Relaxed structures from a DFT study of AlH3Cl adsorbed on Al-terminated RuAl(100)

They can include metastable forms and reference structures, such as a clean host or a free molecule. Learned potentials proposed many of the starting structures, and made any amorphous part.

A slab (Al49ClH3Ru36), relaxed in rev-vdW-DF2 with the first 48 atoms held:
89
Lattice="10.7907 0 0 -4.1503 9.9606 0 0 0 25" pbc="T T F"
Al 0 0 6
Al 4.15 0.83 6
Al 8.3 1.66 6
Al 1.66 2.49 6
Al 5.81 3.32 6
Al -0.83 4.15 6
Al 3.32 4.98 6
Al 7.471 5.81 6
Al 0.83 6.64 6
Al 4.98 7.471 6
Al -1.66 8.3 6
Al 2.49 9.131 6
Ru 2.075 0.415 7.496
Ru 6.225 1.245 7.496
Ru -0.415 2.075 7.496
Ru 3.735 2.905 7.496
Ru 7.886 3.735 7.496
Ru 1.245 4.565 7.496
Ru 5.395 5.395 7.496
Ru -1.245 6.225 7.496
Ru 2.905 7.056 7.496
Ru 7.055 7.886 7.496
Ru 0.415 8.716 7.496
Ru 4.565 9.546 7.496
Al 0 0 8.993
Al 4.15 0.83 8.993
Al 8.3 1.66 8.993
Al 1.66 2.49 8.993
Al 5.81 3.32 8.993
Al -0.83 4.15 8.993
Al 3.32 4.98 8.993
Al 7.471 5.81 8.993
Al 0.83 6.64 8.993
Al 4.98 7.471 8.993
Al -1.66 8.3 8.993
Al 2.49 9.131 8.993
Ru 2.075 0.415 10.489
Ru 6.225 1.245 10.489
Ru -0.415 2.075 10.489
Ru 3.735 2.905 10.489
Ru 7.886 3.735 10.489
Ru 1.245 4.565 10.489
Ru 5.395 5.395 10.489
Ru -1.245 6.225 10.489
Ru 2.905 7.056 10.489
Ru 7.055 7.886 10.489
Ru 0.415 8.716 10.489
Ru 4.565 9.546 10.489
Al -0.001 0.009 11.962
Al 4.149 0.842 11.962
Al 8.306 1.666 11.965
Al 1.655 2.517 12
Al 5.809 3.321 11.968
Al -0.801 4.157 12.005
Al 3.291 4.974 12.005
Al 7.473 5.808 11.967
Al 0.835 6.61 12.001
Al 4.975 7.464 11.964
Al -1.66 8.291 11.96
Al 2.491 9.124 11.962
Ru 2.075 0.403 13.502
Ru 6.234 1.242 13.515
Ru -0.411 2.087 13.526
Ru 3.73 2.914 13.524
Ru 7.884 3.734 13.52
Ru 5.396 5.396 13.52
Ru -1.237 6.22 13.521
Ru 2.898 7.045 13.521
Ru 7.048 7.888 13.509
Ru 0.415 8.729 13.497
Ru 4.565 9.545 13.498
Ru 1.246 4.557 13.748
Al 10.784 0.008 14.774
Al 4.152 0.84 14.769
Al 8.317 1.657 14.786
Al 5.801 3.313 14.783
Al 7.479 5.818 14.777
Al 4.965 7.475 14.781
Al -1.661 8.292 14.774
Al 2.497 9.118 14.778
Al 1.684 2.379 14.89
Al -0.922 4.139 14.931
Al 3.408 5.005 14.93
Al 0.806 6.757 14.887
Al 1.224 4.668 16.372
H -0.5 4.338 16.641
H 2.941 5.029 16.64
H 0.891 6.338 16.657
Cl 1.645 2.582 17.307

A slab (Al49ClH3Ru36), relaxed in rev-vdW-DF2 with the first 48 atoms held:
89
Lattice="10.7907 0 0 -4.1503 9.9606 0 0 0 25" pbc="T T F"
Al 0 0 6
Al 4.15 0.83 6
Al 8.3 1.66 6
Al 1.66 2.49 6
Al 5.81 3.32 6
Al -0.83 4.15 6
Al 3.32 4.98 6
Al 7.471 5.81 6
Al 0.83 6.64 6
Al 4.98 7.471 6
Al -1.66 8.3 6
Al 2.49 9.131 6
Ru 2.075 0.415 7.496
Ru 6.225 1.245 7.496
Ru -0.415 2.075 7.496
Ru 3.735 2.905 7.496
Ru 7.886 3.735 7.496
Ru 1.245 4.565 7.496
Ru 5.395 5.395 7.496
Ru -1.245 6.225 7.496
Ru 2.905 7.056 7.496
Ru 7.055 7.886 7.496
Ru 0.415 8.716 7.496
Ru 4.565 9.546 7.496
Al 0 0 8.993
Al 4.15 0.83 8.993
Al 8.3 1.66 8.993
Al 1.66 2.49 8.993
Al 5.81 3.32 8.993
Al -0.83 4.15 8.993
Al 3.32 4.98 8.993
Al 7.471 5.81 8.993
Al 0.83 6.64 8.993
Al 4.98 7.471 8.993
Al -1.66 8.3 8.993
Al 2.49 9.131 8.993
Ru 2.075 0.415 10.489
Ru 6.225 1.245 10.489
Ru -0.415 2.075 10.489
Ru 3.735 2.905 10.489
Ru 7.886 3.735 10.489
Ru 1.245 4.565 10.489
Ru 5.395 5.395 10.489
Ru -1.245 6.225 10.489
Ru 2.905 7.056 10.489
Ru 7.055 7.886 10.489
Ru 0.415 8.716 10.489
Ru 4.565 9.546 10.489
Al 4.158 0.831 11.967
Al 8.303 1.661 11.979
Al 1.66 2.492 11.966
Al 5.813 3.322 11.982
Al -0.839 4.149 11.972
Al 3.323 4.996 11.977
Al 7.465 5.8 11.976
Al 0.836 6.643 11.973
Al 4.978 7.461 11.98
Al -1.654 8.3 11.967
Al 2.491 9.132 11.981
Al 6.632 9.957 11.968
Ru 2.07 0.412 13.511
Ru 6.243 1.249 13.524
Ru -0.414 2.075 13.522
Ru 3.736 2.915 13.517
Ru 7.874 3.722 13.55
Ru 1.241 4.569 13.522
Ru -1.245 6.226 13.523
Ru 7.063 7.878 13.522
Ru 0.427 8.716 13.531
Ru 4.553 9.544 13.528
Ru 5.396 5.378 13.562
Ru 2.9 7.078 13.558
Al 4.155 0.837 14.754
Al 1.664 2.489 14.784
Al -0.84 4.143 14.791
Al 3.312 4.984 14.797
Al 7.476 5.798 14.8
Al 0.826 6.644 14.804
Al 4.984 7.481 14.797
Al -1.649 8.307 14.79
Al 6.627 9.957 14.78
Al 8.32 1.654 14.867
Al 5.804 3.274 14.889
Al 2.483 9.176 14.908
H 8.37 1.56 16.658
H 2.411 9.502 16.736
Cl 5.656 2.661 17.406
Al 7.088 0.935 17.502
H 7.439 0.633 19.017
